Relaxed structures: P63/mmc Hf(10-10) on Pnma Rb2ZnCl4(011)

9 cells of Hf(10-10) on 1 of Rb2ZnCl4(011), with [1-210] along [100]; the film is strained by −3.5% and −4.0% in the plane and +3.4% along its normal. The learned potential PET-MAD placed the film on the substrate, for up to three pairs of terminations. DFT then relaxed up to 6 Å on each side of the interface, with the rest of the substrate held and the rest of the film rigid, and the same atoms of each slab alone.

The interface (48 Cl, 90 Hf, 24 Rb and 12 Zn atoms), relaxed in r2SCAN+rVV10:
174
Lattice="9.216 0 0 0 14.4565 0 0 0 48" pbc="T T F"
Cl 3.203 3.86 7.085
Cl 1.414 11.081 7.087
Zn 2.159 4.063 9.015
Zn 2.45 11.292 9.018
Rb 5.686 4.048 9.218
Rb 8.141 11.274 9.213
Cl 9.12 4.202 9.257
Cl 4.707 11.435 9.253
Cl 3.104 5.825 10.156
Cl 1.501 13.055 10.154
Cl 2.985 2.35 10.377
Cl 1.623 9.58 10.38
Rb 9.21 1.365 10.878
Rb 4.614 8.591 10.87
Rb 0.281 6.78 11.517
Rb 4.329 14.007 11.509
Cl 6.307 2.265 12.029
Cl 7.516 9.495 12.023
Cl 6.38 5.883 12.105
Cl 7.442 13.109 12.103
Rb 3.462 3.997 13.225
Zn 7.163 4.034 13.176
Rb 1.147 11.227 13.222
Zn 6.663 11.26 13.175
Cl 1.626 0.117 13.28
Cl 0.184 3.908 13.326
Cl 2.986 7.349 13.281
Cl 4.427 11.132 13.324
Cl 6.257 4.048 15.246
Cl 7.567 11.277 15.246
Zn 2.543 0.22 15.323
Cl 4.784 0.333 15.26
Rb 8.057 0.277 15.291
Zn 2.065 7.449 15.323
Rb 5.767 7.505 15.291
Cl 9.04 7.561 15.26
Cl 1.649 1.974 16.416
Cl 2.929 5.618 16.356
Cl 2.959 9.202 16.416
Cl 1.679 12.847 16.356
Rb 9.06 4.674 16.888
Rb 4.764 11.902 16.888
Rb 4.452 3.055 17.801
Rb 0.156 10.284 17.801
Cl 7.537 2.111 18.334
Cl 6.257 5.755 18.273
Cl 6.287 9.339 18.334
Cl 7.567 12.984 18.273
Rb 1.159 0.224 19.398
Cl 4.432 0.169 19.429
Zn 6.673 0.281 19.366
Cl 1.649 3.681 19.443
Cl 0.176 7.397 19.429
Rb 3.449 7.453 19.398
Zn 7.151 7.509 19.366
Cl 2.959 10.909 19.443
Rb 5.908 11.428 20.913
Cl 9.139 11.003 21.208
Cl 6.23 7.745 21.442
Cl 7.441 0.089 21.485
Zn 2.549 3.675 21.507
Cl 4.792 3.712 21.52
Rb 8.07 3.552 21.569
Zn 2.14 10.902 21.578
Cl 1.642 1.84 22.48
Cl 1.839 5.582 22.522
Cl 3.012 8.995 22.502
Cl 3.183 12.624 22.63
Rb 9.024 8.191 22.934
Rb 4.583 0.929 23.458
Rb 4.706 6.291 23.981
Cl 7.625 5.392 24.249
Cl 7.298 1.998 24.337
Rb 0.296 14.062 24.486
Cl 0.678 10.806 24.642
Rb 4 10.651 25.228
Rb 1.144 5.667 25.66
Zn 7.041 3.628 25.973
Cl 3.795 3.575 26.179
Cl 6.623 8.478 26.224
Cl 6.848 12.95 26.264
Cl 3.465 13.633 26.272
Cl 0.636 2.542 26.61
Zn 0.631 10.703 26.941
Hf 5.231 13.229 28.326
Hf 2.25 3.426 28.416
Hf 5.308 3.569 28.357
Hf 5.218 8.292 28.387
Hf 8.338 8.403 28.39
Hf 8.334 13.029 28.424
Hf 2.126 13.1 28.423
Hf 8.27 3.477 28.493
Hf 2.154 8.411 28.499
Hf 0.631 1.057 29.467
Hf 0.655 5.921 29.516
Hf 3.709 5.907 29.519
Hf 6.791 5.945 29.534
Hf 0.637 10.728 29.523
Hf 3.749 10.751 29.547
Hf 3.725 1.121 29.642
Hf 6.759 1.118 29.59
Hf 6.745 10.732 29.641
Hf 0.657 3.483 31.202
Hf 3.723 3.523 31.249
Hf 6.764 3.529 31.226
Hf 0.62 8.328 31.244
Hf 3.72 8.318 31.198
Hf 6.785 8.323 31.246
Hf 0.63 13.139 31.23
Hf 3.717 13.149 31.197
Hf 6.757 13.154 31.181
Hf 2.17 1.088 32.34
Hf 8.316 1.099 32.322
Hf 2.166 5.921 32.335
Hf 5.244 5.92 32.346
Hf 8.329 5.904 32.336
Hf 2.18 10.732 32.334
Hf 5.245 1.092 32.372
Hf 5.242 10.733 32.38
Hf 8.303 10.745 32.358
Hf 2.173 3.505 34.086
Hf 5.245 3.505 34.086
Hf 8.317 3.505 34.086
Hf 2.173 8.324 34.086
Hf 5.245 8.324 34.086
Hf 8.317 8.324 34.086
Hf 2.173 13.143 34.086
Hf 5.245 13.143 34.086
Hf 8.317 13.143 34.086
Hf 0.636 1.096 35.174
Hf 3.708 1.096 35.174
Hf 6.78 1.096 35.174
Hf 0.636 5.915 35.174
Hf 3.708 5.915 35.174
Hf 6.78 5.915 35.174
Hf 0.636 10.733 35.174
Hf 3.708 10.733 35.174
Hf 6.78 10.733 35.174
Hf 0.636 3.508 36.906
Hf 3.708 3.508 36.906
Hf 6.78 3.508 36.906
Hf 0.636 8.327 36.906
Hf 3.708 8.327 36.906
Hf 6.78 8.327 36.906
Hf 0.636 13.146 36.906
Hf 3.708 13.146 36.906
Hf 6.78 13.146 36.906
Hf 2.167 1.099 38.05
Hf 5.239 1.099 38.05
Hf 8.311 1.099 38.05
Hf 2.167 5.918 38.05
Hf 5.239 5.918 38.05
Hf 8.311 5.918 38.05
Hf 2.167 10.737 38.05
Hf 5.239 10.737 38.05
Hf 8.311 10.737 38.05
Hf 2.168 3.51 39.77
Hf 5.24 3.51 39.77
Hf 8.312 3.51 39.77
Hf 2.168 8.329 39.77
Hf 5.24 8.329 39.77
Hf 8.312 8.329 39.77
Hf 2.168 13.148 39.77
Hf 5.24 13.148 39.77
Hf 8.312 13.148 39.77
Hf 0.629 1.104 40.831
Hf 3.701 1.104 40.831
Hf 6.773 1.104 40.831
Hf 0.629 5.923 40.831
Hf 3.701 5.923 40.831
Hf 6.773 5.923 40.831
Hf 0.629 10.742 40.831
Hf 3.701 10.742 40.831
Hf 6.773 10.742 40.831

The slab of Pnma Rb2ZnCl4(011) alone (48 Cl, 24 Rb and 12 Zn atoms), relaxed in r2SCAN+rVV10:
84
Lattice="9.216 0 0 0 14.4565 0 0 0 33.6" pbc="T T F"
Cl 3.203 3.86 6.54
Cl 1.414 11.081 6.541
Zn 2.159 4.063 8.47
Zn 2.45 11.292 8.472
Rb 5.686 4.048 8.672
Cl 9.12 4.202 8.711
Rb 8.141 11.274 8.668
Cl 4.707 11.435 8.707
Cl 3.104 5.825 9.61
Cl 1.501 13.055 9.608
Cl 2.985 2.35 9.831
Cl 1.623 9.58 9.834
Rb 9.21 1.365 10.332
Rb 4.614 8.591 10.324
Rb 0.281 6.78 10.971
Rb 4.329 14.007 10.963
Cl 6.307 2.265 11.483
Cl 7.516 9.495 11.477
Cl 6.38 5.883 11.56
Cl 7.442 13.109 11.557
Zn 7.163 4.034 12.63
Zn 6.663 11.26 12.629
Cl 1.626 0.117 12.734
Rb 3.462 3.997 12.679
Cl 2.986 7.349 12.735
Rb 1.147 11.227 12.676
Cl 0.184 3.908 12.78
Cl 4.427 11.132 12.778
Cl 4.784 0.333 14.714
Rb 8.057 0.277 14.745
Cl 6.257 4.048 14.7
Rb 5.767 7.505 14.745
Cl 9.04 7.561 14.714
Cl 7.567 11.277 14.7
Zn 2.543 0.22 14.777
Zn 2.065 7.449 14.777
Cl 2.929 5.618 15.81
Cl 1.679 12.847 15.81
Cl 1.649 1.974 15.87
Cl 2.959 9.202 15.87
Rb 9.06 4.674 16.342
Rb 4.764 11.902 16.342
Rb 4.452 3.055 17.255
Rb 0.156 10.284 17.255
Cl 6.257 5.755 17.727
Cl 7.567 12.984 17.727
Cl 7.537 2.111 17.788
Cl 6.287 9.339 17.788
Zn 6.673 0.281 18.82
Zn 7.151 7.509 18.82
Rb 1.159 0.224 18.852
Cl 4.432 0.169 18.883
Cl 1.649 3.681 18.897
Cl 0.176 7.397 18.883
Rb 3.449 7.453 18.852
Cl 2.959 10.909 18.897
Cl 4.787 3.821 20.812
Cl 9.033 11.046 20.81
Cl 7.596 0.366 20.858
Rb 8.068 3.738 20.921
Cl 6.227 7.59 20.858
Rb 5.751 10.96 20.925
Zn 2.553 3.694 20.97
Zn 2.052 10.921 20.968
Cl 1.767 1.842 22.034
Cl 2.836 9.068 22.033
Cl 1.701 5.462 22.122
Cl 2.901 12.689 22.122
Rb 4.887 0.944 22.616
Rb 8.933 8.172 22.619
Rb 4.604 6.367 23.279
Rb 0 13.595 23.277
Cl 7.586 5.391 23.755
Cl 6.233 12.619 23.753
Cl 7.705 1.911 23.946
Cl 6.112 9.139 23.945
Cl 4.506 3.523 24.855
Rb 1.087 3.676 24.937
Cl 0.097 10.749 24.853
Rb 3.515 10.904 24.939
Zn 6.764 3.664 25.114
Zn 7.055 10.893 25.112
Cl 7.811 3.851 27.027
Cl 6.009 11.079 27.026

The strained slab of P63/mmc Hf(10-10) alone (90 Hf atoms), relaxed in r2SCAN+rVV10:
90
Lattice="9.216 0 0 0 14.4565 0 0 0 25.6" pbc="T T F"
Hf 2.165 3.503 6.632
Hf 5.237 3.503 6.631
Hf 8.309 3.504 6.632
Hf 2.165 8.323 6.632
Hf 5.237 8.322 6.631
Hf 8.309 8.322 6.631
Hf 2.165 13.141 6.632
Hf 5.237 13.142 6.631
Hf 8.308 13.142 6.631
Hf 0.629 1.093 7.646
Hf 3.701 1.093 7.647
Hf 6.773 1.093 7.647
Hf 0.63 5.912 7.647
Hf 3.701 5.912 7.646
Hf 6.773 5.911 7.648
Hf 0.629 10.731 7.647
Hf 3.702 10.731 7.649
Hf 6.774 10.73 7.644
Hf 0.63 3.502 9.416
Hf 3.702 3.502 9.416
Hf 6.774 3.502 9.416
Hf 0.63 8.321 9.414
Hf 3.702 8.32 9.414
Hf 6.774 8.322 9.414
Hf 0.63 13.14 9.416
Hf 3.701 13.14 9.416
Hf 6.774 13.139 9.415
Hf 2.165 1.093 10.511
Hf 5.237 1.092 10.511
Hf 8.309 1.092 10.511
Hf 2.165 5.911 10.511
Hf 5.238 5.911 10.511
Hf 8.309 5.912 10.511
Hf 2.165 10.73 10.511
Hf 5.237 10.73 10.511
Hf 8.31 10.73 10.511
Hf 2.167 3.501 12.262
Hf 5.239 3.501 12.262
Hf 8.311 3.501 12.262
Hf 2.167 8.319 12.262
Hf 5.239 8.319 12.262
Hf 8.311 8.319 12.262
Hf 2.167 13.138 12.262
Hf 5.239 13.138 12.262
Hf 8.311 13.138 12.262
Hf 0.63 1.091 13.349
Hf 3.702 1.091 13.349
Hf 6.774 1.091 13.349
Hf 0.63 5.91 13.349
Hf 3.702 5.91 13.349
Hf 6.774 5.91 13.349
Hf 0.63 10.729 13.349
Hf 3.702 10.729 13.349
Hf 6.774 10.729 13.349
Hf 0.631 3.504 15.081
Hf 3.703 3.504 15.081
Hf 6.775 3.504 15.081
Hf 0.631 8.323 15.081
Hf 3.703 8.323 15.081
Hf 6.775 8.323 15.081
Hf 0.631 13.141 15.081
Hf 3.703 13.141 15.081
Hf 6.775 13.141 15.081
Hf 2.162 1.095 16.226
Hf 5.234 1.095 16.226
Hf 8.306 1.095 16.226
Hf 2.162 5.914 16.226
Hf 5.234 5.914 16.226
Hf 8.306 5.914 16.226
Hf 2.162 10.733 16.226
Hf 5.234 10.733 16.226
Hf 8.306 10.733 16.226
Hf 2.162 3.506 17.945
Hf 5.234 3.506 17.945
Hf 8.306 3.506 17.945
Hf 2.162 8.325 17.945
Hf 5.234 8.325 17.945
Hf 8.306 8.325 17.945
Hf 2.162 13.144 17.945
Hf 5.234 13.144 17.945
Hf 8.306 13.144 17.945
Hf 0.624 1.1 19.006
Hf 3.696 1.1 19.006
Hf 6.768 1.1 19.006
Hf 0.624 5.919 19.006
Hf 3.696 5.919 19.006
Hf 6.768 5.919 19.006
Hf 0.624 10.738 19.006
Hf 3.696 10.738 19.006
Hf 6.768 10.738 19.006

The interface (48 Cl, 90 Hf, 24 Rb and 12 Zn atoms), relaxed in r2SCAN+rVV10:
174
Lattice="9.216 0 0 0 14.4565 0 0 0 46.08" pbc="T T F"
Cl 5.771 2.674 6.826
Cl 8.061 9.897 6.823
Rb 9.007 6.943 7.029
Rb 4.842 14.172 7.041
Cl 6.097 6.072 7.729
Cl 7.749 13.287 7.744
Cl 4.614 11.157 8.145
Cl 1.898 0.143 8.174
Cl 0.001 3.929 8.151
Zn 6.96 4.019 8.186
Cl 2.732 7.358 8.18
Zn 6.872 11.235 8.189
Rb 1.285 11.244 8.65
Rb 3.327 4.006 8.664
Zn 2.599 0.262 10.299
Cl 6.359 3.608 10.345
Zn 2.014 7.488 10.297
Cl 4.841 0.271 10.428
Rb 8.091 0.585 10.445
Cl 8.986 7.492 10.417
Rb 5.734 7.804 10.44
Cl 7.459 10.816 10.351
Cl 1.772 2.152 11.242
Cl 2.832 9.385 11.233
Cl 2.965 5.8 11.501
Cl 1.636 13.029 11.491
Rb 9.06 4.674 12.005
Rb 4.764 11.902 12.005
Rb 4.452 3.055 12.918
Rb 0.156 10.284 12.918
Cl 6.257 5.755 13.39
Cl 7.567 12.984 13.39
Cl 7.537 2.111 13.451
Cl 6.287 9.339 13.451
Rb 1.159 0.224 14.515
Cl 4.432 0.169 14.547
Zn 6.673 0.281 14.483
Cl 0.176 7.397 14.547
Rb 3.449 7.453 14.515
Zn 7.151 7.509 14.483
Cl 1.649 3.681 14.56
Cl 2.959 10.909 14.56
Cl 7.567 0.309 16.549
Cl 6.257 7.537 16.549
Zn 2.543 3.709 16.626
Cl 4.784 3.821 16.563
Rb 8.057 3.766 16.595
Zn 2.065 10.938 16.626
Rb 5.767 10.994 16.595
Cl 9.04 11.05 16.563
Cl 1.679 1.879 17.659
Cl 1.649 5.463 17.719
Cl 2.929 9.107 17.659
Cl 2.959 12.691 17.719
Rb 4.764 0.934 18.191
Rb 9.06 8.163 18.191
Rb 4.452 6.544 19.104
Rb 0.156 13.773 19.104
Cl 6.28 12.692 19.294
Cl 7.526 1.969 19.514
Cl 7.554 5.524 19.836
Cl 6.247 9.073 19.98
Cl 4.394 3.675 20.61
Cl 0.067 10.908 20.575
Zn 6.651 3.63 20.737
Zn 7.025 11.076 20.693
Rb 3.464 11.167 20.678
Rb 1.138 3.001 20.823
Cl 2.274 8.145 20.866
Cl 3.352 0.144 21.475
Cl 9.155 14.442 22.397
Cl 6.044 11.535 22.671
Cl 7.341 3.452 22.879
Cl 1.465 5.316 22.896
Zn 2.295 7.386 22.948
Rb 7.642 6.699 22.951
Zn 1.984 0.199 23.307
Rb 6.104 0.379 23.608
Rb 4.44 4.61 23.829
Rb 8.95 11.34 23.751
Cl 4.296 7.856 23.977
Cl 0.725 8.457 24.228
Cl 2.26 2.232 24.349
Cl 2.547 12.774 24.546
Hf 1.052 2.897 26.682
Hf 4.104 7.822 26.66
Hf 0.982 7.861 26.748
Hf 4.095 12.621 26.828
Hf 7.102 3.014 26.861
Hf 7.15 7.785 26.937
Hf 1.001 12.678 26.937
Hf 4.106 2.882 26.95
Hf 7.184 12.603 26.987
Hf 5.64 0.538 27.826
Hf 2.537 5.399 27.753
Hf 5.581 5.404 27.813
Hf 8.732 5.368 27.824
Hf 8.692 0.615 27.855
Hf 2.558 10.194 27.913
Hf 5.59 10.197 27.882
Hf 8.714 10.208 27.896
Hf 2.543 0.557 28.038
Hf 2.518 3.019 29.622
Hf 5.625 2.967 29.629
Hf 8.704 2.981 29.63
Hf 2.557 7.771 29.601
Hf 5.601 7.795 29.641
Hf 8.697 7.78 29.634
Hf 5.599 12.622 29.646
Hf 2.563 12.592 29.685
Hf 8.71 12.636 29.656
Hf 4.078 0.587 30.745
Hf 7.157 0.569 30.719
Hf 1.001 5.395 30.72
Hf 4.089 5.379 30.706
Hf 7.15 5.387 30.692
Hf 1.01 10.189 30.734
Hf 4.089 10.19 30.745
Hf 7.158 10.205 30.714
Hf 1.016 0.572 30.759
Hf 1.012 2.976 32.478
Hf 4.084 2.976 32.478
Hf 7.156 2.976 32.478
Hf 1.012 7.795 32.478
Hf 4.084 7.795 32.478
Hf 7.156 7.795 32.478
Hf 1.012 12.614 32.478
Hf 4.084 12.614 32.478
Hf 7.156 12.614 32.478
Hf 2.547 0.567 33.566
Hf 5.619 0.567 33.566
Hf 8.691 0.567 33.566
Hf 2.547 5.386 33.566
Hf 5.619 5.386 33.566
Hf 8.691 5.386 33.566
Hf 2.547 10.205 33.566
Hf 5.619 10.205 33.566
Hf 8.691 10.205 33.566
Hf 2.548 2.979 35.297
Hf 5.62 2.979 35.297
Hf 8.691 2.979 35.297
Hf 2.548 7.798 35.297
Hf 5.62 7.798 35.297
Hf 8.691 7.798 35.297
Hf 2.548 12.617 35.297
Hf 5.62 12.617 35.297
Hf 8.691 12.617 35.297
Hf 1.007 0.571 36.442
Hf 4.079 0.571 36.442
Hf 7.151 0.571 36.442
Hf 1.007 5.39 36.442
Hf 4.079 5.39 36.442
Hf 7.151 5.39 36.442
Hf 1.007 10.208 36.442
Hf 4.079 10.208 36.442
Hf 7.151 10.208 36.442
Hf 1.007 2.982 38.162
Hf 4.079 2.982 38.162
Hf 7.151 2.982 38.162
Hf 1.007 7.801 38.162
Hf 4.079 7.801 38.162
Hf 7.151 7.801 38.162
Hf 1.007 12.619 38.162
Hf 4.079 12.619 38.162
Hf 7.151 12.619 38.162
Hf 2.541 0.575 39.222
Hf 5.613 0.575 39.222
Hf 8.685 0.575 39.222
Hf 2.541 5.394 39.222
Hf 5.613 5.394 39.222
Hf 8.685 5.394 39.222
Hf 2.541 10.213 39.222
Hf 5.613 10.213 39.222
Hf 8.685 10.213 39.222

The slab of Pnma Rb2ZnCl4(011) alone (48 Cl, 24 Rb and 12 Zn atoms), relaxed in r2SCAN+rVV10:
84
Lattice="9.216 0 0 0 14.4565 0 0 0 30.72" pbc="T T F"
Cl 5.771 2.674 6.642
Cl 8.061 9.897 6.639
Rb 9.007 6.943 6.845
Rb 4.842 14.172 6.857
Cl 6.097 6.072 7.545
Cl 7.749 13.287 7.559
Cl 1.898 0.143 7.99
Cl 0.001 3.929 7.967
Zn 6.96 4.019 8.002
Cl 2.732 7.358 7.996
Cl 4.614 11.157 7.96
Zn 6.872 11.235 8.005
Rb 3.327 4.006 8.479
Rb 1.285 11.244 8.466
Zn 2.599 0.262 10.115
Zn 2.014 7.488 10.113
Cl 4.841 0.271 10.244
Cl 6.359 3.608 10.161
Cl 8.986 7.492 10.233
Cl 7.459 10.816 10.166
Rb 8.091 0.585 10.261
Rb 5.734 7.804 10.256
Cl 2.832 9.385 11.049
Cl 1.772 2.152 11.058
Cl 2.965 5.8 11.317
Cl 1.636 13.029 11.306
Rb 9.06 4.674 11.822
Rb 4.764 11.902 11.822
Rb 4.452 3.055 12.734
Rb 0.156 10.284 12.734
Cl 6.257 5.755 13.206
Cl 7.567 12.984 13.206
Cl 7.537 2.111 13.267
Cl 6.287 9.339 13.267
Rb 1.159 0.224 14.331
Zn 6.673 0.281 14.299
Rb 3.449 7.453 14.331
Zn 7.151 7.509 14.299
Cl 4.432 0.169 14.363
Cl 1.649 3.681 14.376
Cl 0.176 7.397 14.363
Cl 2.959 10.909 14.376
Cl 7.567 0.309 16.365
Zn 2.543 3.709 16.442
Cl 4.784 3.821 16.379
Rb 8.057 3.766 16.41
Cl 6.257 7.537 16.365
Zn 2.065 10.938 16.442
Rb 5.767 10.994 16.41
Cl 9.04 11.05 16.379
Cl 1.679 1.879 17.475
Cl 1.649 5.463 17.535
Cl 2.929 9.107 17.475
Cl 2.959 12.691 17.535
Rb 4.764 0.934 18.007
Rb 9.06 8.163 18.007
Rb 4.452 6.544 18.92
Rb 0.156 13.773 18.92
Cl 7.576 5.423 19.405
Cl 6.242 12.651 19.43
Cl 7.433 1.835 19.681
Cl 6.39 9.072 19.655
Rb 1.115 3.41 20.521
Cl 4.375 3.734 20.499
Rb 3.49 10.573 20.535
Cl 0.24 10.962 20.49
Cl 2.84 0.403 20.579
Zn 6.621 3.739 20.61
Cl 1.734 7.577 20.574
Zn 7.212 10.959 20.607
Rb 7.95 7.233 22.253
Rb 5.866 14.414 22.284
Cl 7.361 3.875 22.721
Zn 2.362 7.197 22.732
Cl 4.619 7.296 22.725
Cl 6.503 11.043 22.733
Zn 2.25 14.448 22.739
Cl 9.21 0.076 22.795
Cl 1.507 5.153 23.23
Cl 3.129 12.4 23.192
Rb 4.425 4.283 23.882
Rb 0.217 11.516 23.889
Cl 3.444 1.353 24.081
Cl 1.188 8.583 24.065
